Relaxed structures: Im-3m Na(100) on Fm-3m Pd(100)

4 cells of Na(100) on 9 of Pd(100), with [010] along [011]; the film is strained by −1.2% and −1.2% in the plane and +2.1% along its normal. The learned potential PET-MAD placed the film on the substrate, for up to three pairs of terminations. DFT then relaxed up to 6 Å on each side of the interface, with the rest of the substrate held and the rest of the film rigid, and the same atoms of each slab alone.

The interface (Na24Pd54), relaxed in r2SCAN+rVV10:
78
Lattice="8.2673 0 0 0 8.2673 0 0 0 35.84" pbc="T T F"
Pd 1.38 1.379 7.025
Pd 4.136 1.379 7.025
Pd 6.891 1.379 7.025
Pd 1.38 4.134 7.025
Pd 4.136 4.134 7.025
Pd 6.891 4.134 7.025
Pd 1.38 6.89 7.025
Pd 4.136 6.89 7.025
Pd 6.891 6.89 7.025
Pd 0.001 0 8.944
Pd 2.757 0 8.944
Pd 5.512 0 8.944
Pd 0.001 2.756 8.944
Pd 2.757 2.756 8.944
Pd 5.512 2.756 8.944
Pd 0.001 5.512 8.944
Pd 2.757 5.512 8.944
Pd 5.512 5.512 8.944
Pd 1.379 1.379 10.876
Pd 4.135 1.379 10.876
Pd 6.891 1.379 10.876
Pd 1.379 4.135 10.876
Pd 4.135 4.135 10.876
Pd 6.891 4.135 10.876
Pd 1.379 6.89 10.876
Pd 4.135 6.89 10.876
Pd 6.891 6.89 10.876
Pd 0.008 0.008 12.799
Pd 2.757 0.006 12.81
Pd 5.506 0.008 12.799
Pd 0.006 2.757 12.81
Pd 2.757 2.757 12.812
Pd 5.508 2.757 12.81
Pd 0.008 5.506 12.799
Pd 2.757 5.508 12.81
Pd 5.506 5.506 12.799
Pd 6.891 1.378 14.747
Pd 6.89 4.136 14.747
Pd 1.378 6.891 14.747
Pd 4.135 6.891 14.747
Pd 6.89 6.891 14.71
Pd 1.387 1.387 14.781
Pd 4.127 1.387 14.782
Pd 1.387 4.127 14.781
Pd 4.127 4.127 14.782
Pd 5.536 2.757 16.726
Pd 8.247 2.757 16.728
Pd 2.756 5.535 16.727
Pd 5.535 5.536 16.695
Pd 8.245 5.536 16.693
Pd 2.756 8.246 16.727
Pd 5.535 8.246 16.696
Pd 8.245 8.246 16.694
Pd 2.756 2.757 16.811
Na 1.179 1.173 18.795
Na 4.336 1.185 18.793
Na 1.178 4.343 18.795
Na 4.336 4.329 18.792
Na 6.892 6.891 18.937
Na 6.895 2.757 19.308
Na 2.789 6.891 19.307
Na 2.755 2.761 21.389
Na 0.478 0.468 22.358
Na 5.05 0.478 22.354
Na 0.471 5.046 22.357
Na 5.046 5.047 22.352
Na 2.761 2.759 24.835
Na 6.894 2.759 24.835
Na 2.761 6.893 24.835
Na 6.894 6.893 24.835
Na 0.685 0.682 26.955
Na 4.819 0.682 26.955
Na 0.685 4.816 26.955
Na 4.819 4.816 26.955
Na 2.753 2.752 29.108
Na 6.887 2.752 29.108
Na 2.753 6.886 29.108
Na 6.887 6.886 29.108

The strained slab of Im-3m Na(100) alone (Na24), relaxed in r2SCAN+rVV10:
24
Lattice="8.2673 0 0 0 8.2673 0 0 0 24" pbc="T T F"
Na 0.694 0.686 6.587
Na 4.824 0.688 6.585
Na 0.689 4.82 6.585
Na 4.821 4.823 6.583
Na 2.757 2.755 8.739
Na 6.888 2.755 8.736
Na 2.756 6.886 8.741
Na 6.889 6.888 8.736
Na 0.687 0.689 10.905
Na 4.822 0.687 10.908
Na 0.687 4.821 10.906
Na 4.824 4.822 10.908
Na 2.754 2.755 13.079
Na 6.888 2.755 13.079
Na 2.754 6.888 13.079
Na 6.888 6.888 13.079
Na 0.679 0.677 15.199
Na 4.812 0.677 15.199
Na 0.679 4.811 15.199
Na 4.812 4.811 15.199
Na 2.747 2.748 17.351
Na 6.88 2.748 17.351
Na 2.747 6.882 17.351
Na 6.88 6.882 17.351
